Relaxed structures from a DFT study of Co(PF3)4 adsorbed on Co/Si-terminated CoSi(100) precovered with 12.8 Si per nm²

They can include metastable forms and reference structures, such as a clean host or a free molecule. Learned potentials proposed many of the starting structures, and made any amorphous part.

A slab (Co65F12P4Si84), relaxed in rev-vdW-DF2 with the first 64 atoms held:
165
Lattice="12.4992 0 0 0 12.4992 0 0 0 30" pbc="T T F"
Co 0 2.219 6
Co 6.25 2.219 6
Co 3.125 5.344 6
Co 9.374 5.344 6
Co 0 8.469 6
Co 6.25 8.469 6
Co 3.125 11.594 6
Co 9.374 11.594 6
Si 0.983 0 6.055
Si 7.232 0 6.055
Si 4.107 3.125 6.055
Si 10.357 3.125 6.055
Si 0.983 6.25 6.055
Si 7.232 6.25 6.055
Si 4.107 9.374 6.055
Si 10.357 9.374 6.055
Si 4.687 0.58 6.874
Si 10.937 0.58 6.874
Co 2.468 1.562 6.929
Co 8.718 1.562 6.929
Si 1.562 3.704 6.874
Si 7.812 3.704 6.874
Co 5.593 4.687 6.929
Co 11.842 4.687 6.929
Si 4.687 6.829 6.874
Si 10.937 6.829 6.874
Co 2.468 7.812 6.929
Co 8.718 7.812 6.929
Si 1.562 9.954 6.874
Si 7.812 9.954 6.874
Co 5.593 10.937 6.929
Co 11.842 10.937 6.929
Co 4.687 2.468 8.21
Co 10.937 2.468 8.21
Co 1.562 5.593 8.21
Co 7.812 5.593 8.21
Co 4.687 8.718 8.21
Co 10.937 8.718 8.21
Co 1.562 11.842 8.21
Co 7.812 11.842 8.21
Si 0.58 1.562 8.264
Si 6.829 1.562 8.264
Si 3.704 4.687 8.264
Si 9.954 4.687 8.264
Si 0.58 7.812 8.264
Si 6.829 7.812 8.264
Si 3.704 10.937 8.264
Si 9.954 10.937 8.264
Co 5.344 0 9.139
Co 11.594 0 9.139
Si 3.125 0.983 9.084
Si 9.374 0.983 9.084
Co 2.219 3.125 9.139
Co 8.469 3.125 9.139
Si 0 4.107 9.084
Si 6.25 4.107 9.084
Co 5.344 6.25 9.139
Co 11.594 6.25 9.139
Si 3.125 7.232 9.084
Si 9.374 7.232 9.084
Co 2.219 9.374 9.139
Co 8.469 9.374 9.139
Si 0 10.357 9.084
Si 6.25 10.357 9.084
Co 0.011 2.207 10.42
Co 6.242 2.218 10.405
Co 3.124 5.332 10.423
Co 9.385 5.346 10.43
Co 0.022 8.47 10.422
Co 6.254 8.471 10.407
Co 3.114 11.585 10.432
Co 9.392 11.596 10.439
Si 4.096 3.142 10.473
Si 10.365 3.14 10.479
Si 0.983 6.24 10.491
Si 7.245 6.246 10.492
Si 4.101 9.393 10.472
Si 10.37 9.399 10.496
Si 0.97 12.474 10.517
Si 7.245 12.49 10.489
Si 4.683 0.566 11.264
Si 10.947 0.57 11.319
Co 2.45 1.539 11.349
Co 8.733 1.571 11.312
Si 1.565 3.693 11.296
Si 7.802 3.736 11.273
Co 5.602 4.691 11.347
Si 4.693 6.808 11.264
Si 10.951 6.824 11.302
Co 2.473 7.788 11.331
Co 8.739 7.818 11.319
Si 1.579 9.938 11.313
Si 7.815 9.982 11.283
Co 5.599 10.944 11.343
Co 11.839 4.708 11.361
Co 11.835 10.949 11.426
Si 6.835 1.591 12.642
Co 4.671 2.433 12.59
Co 10.945 2.464 12.608
Co 4.704 8.674 12.572
Co 10.966 8.681 12.607
Co 1.587 5.553 12.664
Co 7.887 5.614 12.698
Si 6.853 7.839 12.659
Co 1.555 11.776 12.723
Co 7.868 11.858 12.689
Si 0.564 1.565 12.761
Si 3.738 4.66 12.83
Si 9.997 4.681 12.836
Si 0.598 7.811 12.762
Si 3.745 10.91 12.836
Si 10.001 10.955 12.915
Si 3.155 0.846 13.449
Co 8.374 3.129 13.447
Si 3.178 7.091 13.449
Co 5.396 0.014 13.523
Si 9.376 1.006 13.483
Co 2.169 3.049 13.523
Si 6.192 4.012 13.533
Si 12.478 3.987 13.491
Co 5.405 6.258 13.531
Si 9.393 7.246 13.486
Co 2.268 9.27 13.508
Co 8.389 9.379 13.472
Si 6.197 10.264 13.53
Si 12.494 10.176 13.587
Co 11.587 0.069 13.795
Co 11.63 6.212 13.752
Si 4.966 1.889 14.926
Si 1.217 6.165 14.931
Si 4.947 8.159 14.917
Si 7.107 0.062 14.977
Si 7.121 6.298 14.979
Si 1.179 12.479 14.957
Si 8.513 4.398 15.276
Si 8.46 10.643 15.31
Si 1.641 10.138 15.529
Si 8.466 1.979 15.578
Si 1.445 3.822 15.563
Si 10.789 7.434 15.623
Si 8.474 8.211 15.601
Si 10.809 1.313 15.663
Si 2.65 1.806 15.66
Si 10.767 5.088 15.687
Si 2.645 8.015 15.704
Si 10.645 11.473 15.72
Si 11.909 9.538 15.939
Si 11.936 3.253 16.706
F 0.326 0.3 18.069
F 0.29 6.25 18.175
F 9.182 4.39 18.417
F 2.223 4.872 18.39
F 9.198 2.019 18.732
F 2.205 1.489 18.923
P 0.76 4.977 18.991
P 0.635 1.456 19.106
P 10.015 3.29 19.196
Co 12.094 3.261 19.209
F 1.166 5.756 20.312
F 0.617 0.536 20.399
F 9.28 3.479 20.59
P 12.189 3.314 21.304
F 1.1 3.221 21.995
F 11.453 2.203 22.135
F 11.639 4.572 22.066

A slab (Co65F12P4Si84), relaxed in rev-vdW-DF2 with the first 64 atoms held:
165
Lattice="12.4992 0 0 0 12.4992 0 0 0 30" pbc="T T F"
Co 0 2.219 6
Co 6.25 2.219 6
Co 3.125 5.344 6
Co 9.374 5.344 6
Co 0 8.469 6
Co 6.25 8.469 6
Co 3.125 11.594 6
Co 9.374 11.594 6
Si 0.983 0 6.055
Si 7.232 0 6.055
Si 4.107 3.125 6.055
Si 10.357 3.125 6.055
Si 0.983 6.25 6.055
Si 7.232 6.25 6.055
Si 4.107 9.374 6.055
Si 10.357 9.374 6.055
Si 4.687 0.58 6.874
Si 10.937 0.58 6.874
Co 2.468 1.562 6.929
Co 8.718 1.562 6.929
Si 1.562 3.704 6.874
Si 7.812 3.704 6.874
Co 5.593 4.687 6.929
Co 11.842 4.687 6.929
Si 4.687 6.829 6.874
Si 10.937 6.829 6.874
Co 2.468 7.812 6.929
Co 8.718 7.812 6.929
Si 1.562 9.954 6.874
Si 7.812 9.954 6.874
Co 5.593 10.937 6.929
Co 11.842 10.937 6.929
Co 4.687 2.468 8.21
Co 10.937 2.468 8.21
Co 1.562 5.593 8.21
Co 7.812 5.593 8.21
Co 4.687 8.718 8.21
Co 10.937 8.718 8.21
Co 1.562 11.842 8.21
Co 7.812 11.842 8.21
Si 0.58 1.562 8.264
Si 6.829 1.562 8.264
Si 3.704 4.687 8.264
Si 9.954 4.687 8.264
Si 0.58 7.812 8.264
Si 6.829 7.812 8.264
Si 3.704 10.937 8.264
Si 9.954 10.937 8.264
Co 5.344 0 9.139
Co 11.594 0 9.139
Si 3.125 0.983 9.084
Si 9.374 0.983 9.084
Co 2.219 3.125 9.139
Co 8.469 3.125 9.139
Si 0 4.107 9.084
Si 6.25 4.107 9.084
Co 5.344 6.25 9.139
Co 11.594 6.25 9.139
Si 3.125 7.232 9.084
Si 9.374 7.232 9.084
Co 2.219 9.374 9.139
Co 8.469 9.374 9.139
Si 0 10.357 9.084
Si 6.25 10.357 9.084
Co 0.011 2.207 10.42
Co 6.242 2.218 10.405
Co 3.123 5.331 10.423
Co 9.384 5.346 10.43
Co 0.022 8.469 10.422
Co 6.254 8.471 10.407
Co 3.114 11.585 10.432
Co 9.392 11.596 10.439
Si 4.096 3.142 10.473
Si 10.365 3.14 10.479
Si 0.983 6.239 10.491
Si 7.245 6.245 10.492
Si 4.1 9.393 10.472
Si 10.371 9.399 10.495
Si 0.97 12.474 10.517
Si 7.244 12.49 10.489
Si 4.682 0.566 11.265
Si 10.947 0.57 11.319
Co 2.45 1.538 11.349
Co 8.732 1.571 11.312
Si 1.566 3.692 11.297
Si 7.802 3.736 11.273
Co 5.602 4.691 11.347
Si 4.693 6.808 11.264
Si 10.951 6.824 11.302
Co 2.473 7.787 11.331
Co 8.738 7.818 11.319
Si 1.579 9.937 11.313
Si 7.814 9.982 11.283
Co 5.599 10.944 11.344
Co 11.839 4.707 11.361
Co 11.836 10.948 11.425
Si 6.834 1.591 12.642
Co 4.67 2.434 12.589
Co 10.944 2.464 12.607
Co 4.704 8.675 12.573
Co 10.966 8.682 12.605
Co 1.587 5.553 12.665
Co 7.886 5.613 12.7
Si 6.853 7.839 12.66
Co 1.555 11.775 12.723
Co 7.868 11.857 12.689
Si 0.564 1.565 12.759
Si 3.736 4.659 12.831
Si 9.996 4.68 12.833
Si 0.598 7.812 12.762
Si 3.745 10.911 12.837
Si 10.001 10.953 12.912
Co 8.374 3.127 13.448
Si 3.177 7.09 13.448
Co 5.395 0.015 13.525
Si 3.154 0.848 13.453
Si 9.373 1.005 13.482
Co 2.167 3.048 13.528
Si 6.19 4.012 13.534
Si 12.477 3.987 13.491
Co 5.404 6.257 13.53
Si 9.394 7.246 13.486
Co 2.268 9.268 13.508
Co 8.39 9.379 13.473
Si 6.198 10.264 13.531
Si 12.492 10.175 13.591
Co 11.631 6.214 13.746
Co 11.587 0.067 13.788
Si 4.962 1.894 14.925
Si 1.217 6.147 14.933
Si 4.944 8.156 14.918
Si 7.109 0.061 14.976
Si 7.119 6.303 14.981
Si 1.181 12.478 14.954
Si 8.508 4.402 15.272
Si 8.462 10.642 15.313
Si 1.645 10.137 15.528
Si 8.465 1.979 15.582
Si 1.418 3.803 15.574
Si 10.797 7.435 15.623
Si 8.481 8.21 15.602
Si 10.804 1.308 15.653
Si 2.649 1.8 15.675
Si 10.763 5.089 15.67
Si 2.64 8.009 15.701
Si 10.653 11.468 15.708
Si 11.917 9.536 15.954
Si 11.893 3.25 16.715
F 0.781 0.53 18.059
F 0.505 6.096 18.17
F 2.278 4.521 18.429
F 9.262 4.918 18.42
F 8.852 2.589 18.752
F 11.139 0.217 19.049
P 0.825 4.789 19.005
P 12.355 1.223 19.139
Co 11.924 3.261 19.222
P 9.886 3.693 19.207
F 1.298 5.534 20.324
F 0.55 0.57 20.407
F 9.203 4.02 20.602
P 12.055 3.296 21.315
F 0.948 3.039 21.997
F 11.199 2.266 22.142
F 11.656 4.601 22.091

A slab (Co65F12P4Si84), relaxed in rev-vdW-DF2 with the first 64 atoms held:
165
Lattice="12.4992 0 0 0 12.4992 0 0 0 30" pbc="T T F"
Co 0 2.219 6
Co 6.25 2.219 6
Co 3.125 5.344 6
Co 9.374 5.344 6
Co 0 8.469 6
Co 6.25 8.469 6
Co 3.125 11.594 6
Co 9.374 11.594 6
Si 0.983 0 6.055
Si 7.232 0 6.055
Si 4.107 3.125 6.055
Si 10.357 3.125 6.055
Si 0.983 6.25 6.055
Si 7.232 6.25 6.055
Si 4.107 9.374 6.055
Si 10.357 9.374 6.055
Si 4.687 0.58 6.874
Si 10.937 0.58 6.874
Co 2.468 1.562 6.929
Co 8.718 1.562 6.929
Si 1.562 3.704 6.874
Si 7.812 3.704 6.874
Co 5.593 4.687 6.929
Co 11.842 4.687 6.929
Si 4.687 6.829 6.874
Si 10.937 6.829 6.874
Co 2.468 7.812 6.929
Co 8.718 7.812 6.929
Si 1.562 9.954 6.874
Si 7.812 9.954 6.874
Co 5.593 10.937 6.929
Co 11.842 10.937 6.929
Co 4.687 2.468 8.21
Co 10.937 2.468 8.21
Co 1.562 5.593 8.21
Co 7.812 5.593 8.21
Co 4.687 8.718 8.21
Co 10.937 8.718 8.21
Co 1.562 11.842 8.21
Co 7.812 11.842 8.21
Si 0.58 1.562 8.264
Si 6.829 1.562 8.264
Si 3.704 4.687 8.264
Si 9.954 4.687 8.264
Si 0.58 7.812 8.264
Si 6.829 7.812 8.264
Si 3.704 10.937 8.264
Si 9.954 10.937 8.264
Co 5.344 0 9.139
Co 11.594 0 9.139
Si 3.125 0.983 9.084
Si 9.374 0.983 9.084
Co 2.219 3.125 9.139
Co 8.469 3.125 9.139
Si 0 4.107 9.084
Si 6.25 4.107 9.084
Co 5.344 6.25 9.139
Co 11.594 6.25 9.139
Si 3.125 7.232 9.084
Si 9.374 7.232 9.084
Co 2.219 9.374 9.139
Co 8.469 9.374 9.139
Si 0 10.357 9.084
Si 6.25 10.357 9.084
Co 0.022 2.22 10.422
Co 6.254 2.222 10.407
Co 3.114 5.335 10.432
Co 9.392 5.346 10.439
Co 0.011 8.457 10.42
Co 6.242 8.468 10.405
Co 3.123 11.581 10.423
Co 9.385 11.596 10.43
Si 4.1 3.143 10.472
Si 10.37 3.149 10.496
Si 0.97 6.224 10.517
Si 7.245 6.241 10.489
Si 4.096 9.391 10.473
Si 10.364 9.39 10.479
Si 0.983 12.49 10.491
Si 7.245 12.495 10.492
Si 4.692 0.558 11.264
Si 10.95 0.574 11.302
Co 2.473 1.538 11.331
Co 8.738 1.568 11.319
Si 1.579 3.688 11.313
Si 7.814 3.732 11.283
Co 5.599 4.694 11.343
Si 4.683 6.815 11.264
Si 10.947 6.82 11.319
Co 2.449 7.788 11.349
Co 8.732 7.821 11.312
Si 1.565 9.942 11.296
Si 7.802 9.986 11.273
Co 5.602 10.94 11.347
Co 11.835 4.699 11.426
Co 11.839 10.957 11.362
Co 4.704 2.424 12.572
Co 10.966 2.431 12.607
Si 6.835 7.84 12.642
Co 4.671 8.683 12.59
Co 10.944 8.714 12.607
Si 6.853 1.589 12.659
Co 1.555 5.526 12.723
Co 7.867 5.608 12.689
Co 1.587 11.803 12.665
Co 7.887 11.863 12.698
Si 0.597 1.561 12.762
Si 3.744 4.66 12.836
Si 0.564 7.814 12.761
Si 3.737 10.909 12.831
Si 9.997 10.93 12.836
Si 10 4.705 12.915
Si 3.178 0.841 13.449
Si 3.155 7.096 13.449
Co 8.374 9.378 13.447
Co 5.404 0.008 13.531
Si 9.392 0.996 13.486
Co 2.268 3.02 13.509
Co 8.389 3.129 13.472
Si 6.197 4.014 13.53
Co 5.395 6.263 13.523
Si 9.375 7.255 13.483
Co 2.169 9.299 13.523
Si 12.477 10.236 13.491
Si 6.191 10.261 13.533
Si 12.494 3.926 13.588
Co 11.586 6.318 13.795
Co 11.63 12.461 13.753
Si 4.947 1.909 14.917
Si 4.965 8.138 14.927
Si 1.216 12.413 14.931
Si 7.121 0.048 14.979
Si 1.179 6.229 14.957
Si 7.106 6.311 14.976
Si 8.46 4.392 15.31
Si 8.513 10.647 15.276
Si 1.641 3.888 15.529
Si 10.788 1.184 15.624
Si 8.474 1.96 15.601
Si 8.465 8.228 15.578
Si 1.443 10.07 15.564
Si 2.644 1.765 15.704
Si 10.645 5.222 15.719
Si 10.807 7.561 15.662
Si 2.65 8.055 15.661
Si 10.767 11.337 15.687
Si 11.909 3.287 15.94
Si 11.933 9.5 16.706
F 0.32 6.542 18.066
F 0.283 12.491 18.18
F 9.173 10.627 18.413
F 2.215 11.113 18.395
F 9.191 8.256 18.73
F 2.198 7.731 18.924
P 0.752 11.218 18.995
P 0.627 7.697 19.105
P 10.007 9.529 19.194
Co 12.086 9.501 19.209
F 1.157 11.995 20.317
F 0.608 6.775 20.396
F 9.27 9.718 20.587
P 12.177 9.55 21.304
F 1.087 9.454 21.998
F 11.439 8.438 22.132
F 11.627 10.807 22.068

A slab (Co64Si84), relaxed in rev-vdW-DF2 with the first 64 atoms held:
148
Lattice="12.4992 0 0 0 12.4992 0 0 0 30" pbc="T T F"
Co 0 2.219 6
Co 6.25 2.219 6
Co 3.125 5.344 6
Co 9.374 5.344 6
Co 0 8.469 6
Co 6.25 8.469 6
Co 3.125 11.594 6
Co 9.374 11.594 6
Si 0.983 0 6.055
Si 7.232 0 6.055
Si 4.107 3.125 6.055
Si 10.357 3.125 6.055
Si 0.983 6.25 6.055
Si 7.232 6.25 6.055
Si 4.107 9.374 6.055
Si 10.357 9.374 6.055
Si 4.687 0.58 6.874
Si 10.937 0.58 6.874
Co 2.468 1.562 6.929
Co 8.718 1.562 6.929
Si 1.562 3.704 6.874
Si 7.812 3.704 6.874
Co 5.593 4.687 6.929
Co 11.842 4.687 6.929
Si 4.687 6.829 6.874
Si 10.937 6.829 6.874
Co 2.468 7.812 6.929
Co 8.718 7.812 6.929
Si 1.562 9.954 6.874
Si 7.812 9.954 6.874
Co 5.593 10.937 6.929
Co 11.842 10.937 6.929
Co 4.687 2.468 8.21
Co 10.937 2.468 8.21
Co 1.562 5.593 8.21
Co 7.812 5.593 8.21
Co 4.687 8.718 8.21
Co 10.937 8.718 8.21
Co 1.562 11.842 8.21
Co 7.812 11.842 8.21
Si 0.58 1.562 8.264
Si 6.829 1.562 8.264
Si 3.704 4.687 8.264
Si 9.954 4.687 8.264
Si 0.58 7.812 8.264
Si 6.829 7.812 8.264
Si 3.704 10.937 8.264
Si 9.954 10.937 8.264
Co 5.344 0 9.139
Co 11.594 0 9.139
Si 3.125 0.983 9.084
Si 9.374 0.983 9.084
Co 2.219 3.125 9.139
Co 8.469 3.125 9.139
Si 0 4.107 9.084
Si 6.25 4.107 9.084
Co 5.344 6.25 9.139
Co 11.594 6.25 9.139
Si 3.125 7.232 9.084
Si 9.374 7.232 9.084
Co 2.219 9.374 9.139
Co 8.469 9.374 9.139
Si 0 10.357 9.084
Si 6.25 10.357 9.084
Co 0.014 2.21 10.42
Co 6.246 2.218 10.408
Co 3.118 5.329 10.428
Co 9.388 5.346 10.431
Co 0.022 8.467 10.418
Co 6.251 8.471 10.405
Co 3.116 11.583 10.43
Co 9.39 11.598 10.437
Si 4.096 3.141 10.477
Si 10.367 3.144 10.478
Si 0.979 6.233 10.5
Si 7.245 6.245 10.49
Si 4.099 9.392 10.471
Si 10.37 9.396 10.489
Si 0.974 12.477 10.513
Si 7.243 12.492 10.489
Si 4.683 0.566 11.266
Si 10.951 0.57 11.313
Co 2.458 1.536 11.345
Co 8.728 1.577 11.317
Si 1.567 3.691 11.305
Si 7.804 3.738 11.277
Co 5.601 4.692 11.349
Si 4.689 6.807 11.263
Si 10.951 6.819 11.307
Co 2.468 7.782 11.334
Co 8.734 7.818 11.314
Si 1.579 9.935 11.31
Si 7.812 9.981 11.281
Co 5.599 10.944 11.344
Co 11.843 4.703 11.37
Co 11.838 10.948 11.411
Co 4.681 2.435 12.595
Co 10.936 2.461 12.596
Co 4.698 8.673 12.57
Co 10.962 8.689 12.594
Si 6.836 1.589 12.651
Co 1.568 5.543 12.693
Co 7.884 5.612 12.696
Si 6.85 7.84 12.655
Co 1.559 11.777 12.714
Co 7.865 11.857 12.69
Si 0.569 1.576 12.758
Si 3.733 4.66 12.836
Si 0.592 7.813 12.759
Si 3.744 10.911 12.836
Si 9.998 4.682 12.854
Si 9.997 10.946 12.901
Co 5.393 0.008 13.523
Si 3.154 0.85 13.453
Si 9.369 0.999 13.476
Co 2.187 3.046 13.521
Co 8.374 3.126 13.464
Si 6.196 4.02 13.536
Si 12.451 3.96 13.541
Co 5.401 6.26 13.529
Si 3.169 7.09 13.451
Si 9.394 7.252 13.484
Co 2.263 9.272 13.504
Co 8.386 9.38 13.468
Si 6.194 10.261 13.533
Si 12.489 10.182 13.569
Co 11.597 0.045 13.746
Co 11.619 6.226 13.726
Si 4.948 1.879 14.93
Si 4.945 8.161 14.911
Si 1.173 12.47 14.95
Si 7.102 0.073 14.981
Si 1.196 6.174 14.955
Si 7.125 6.307 14.971
Si 8.5 4.395 15.297
Si 8.471 10.661 15.293
Si 1.614 10.125 15.524
Si 10.853 1.36 15.57
Si 8.486 1.97 15.602
Si 1.439 3.817 15.561
Si 10.774 5.068 15.642
Si 10.78 7.415 15.636
Si 8.475 8.219 15.597
Si 2.634 1.794 15.683
Si 2.643 8.018 15.702
Si 10.657 11.501 15.704
Si 11.881 9.534 15.909
Si 11.915 3.242 16.64
